Relaxed structures from a DFT study of these cases:
- Ca2HfO4 (Pbca)
- Ruddlesden-Popper Ca2HfO4; stress-free
- perovskite CaHfO3; stress-free
- rock-salt CaO; stress-free

They can include metastable forms, forms that only their symmetry keeps from distorting, and reference structures, such as a clean host or a free molecule. Many lattices were held, and may come from another functional. Learned potentials proposed many of the starting structures, and made any amorphous part.

A crystal, started in the Ruddlesden–Popper n = 1 structure (Ca2HfO4), relaxed in PBEsol with the lattice free:
{"group": "Pbca", "cell": {"a": 5.617, "b": 5.749, "c": 11.767}, "sites": [["Ca", "8c", 0.0112, 0.5559, 0.3451], ["Hf", "4b", 0, 0, 0.5], ["O", "8c", 0.0975, 0.5432, 0.8315], ["O", "8c", 0.1959, 0.6977, 0.5344]]}

A crystal, started in the Ruddlesden–Popper n = 1 structure (Ca2HfO4), relaxed in r2SCAN+rVV10 with the lattice free:
{"group": "Pbca", "cell": {"a": 5.617, "b": 5.75, "c": 11.803}, "sites": [["Ca", "8c", 0.0096, 0.5557, 0.3451], ["Hf", "4b", 0, 0, 0.5], ["O", "8c", 0.0964, 0.5417, 0.8319], ["O", "8c", 0.1969, 0.6989, 0.5342]]}

A crystal, started in the Ruddlesden–Popper n = 1 structure (Ca2HfO4), relaxed in LDA with the lattice free:
{"group": "Pbca", "cell": {"a": 5.557, "b": 5.706, "c": 11.623}, "sites": [["Ca", "8c", 0.0093, 0.5582, 0.3448], ["Hf", "4b", 0, 0, 0.5], ["O", "8c", 0.1008, 0.5448, 0.8311], ["O", "8c", 0.1952, 0.6974, 0.5356]]}
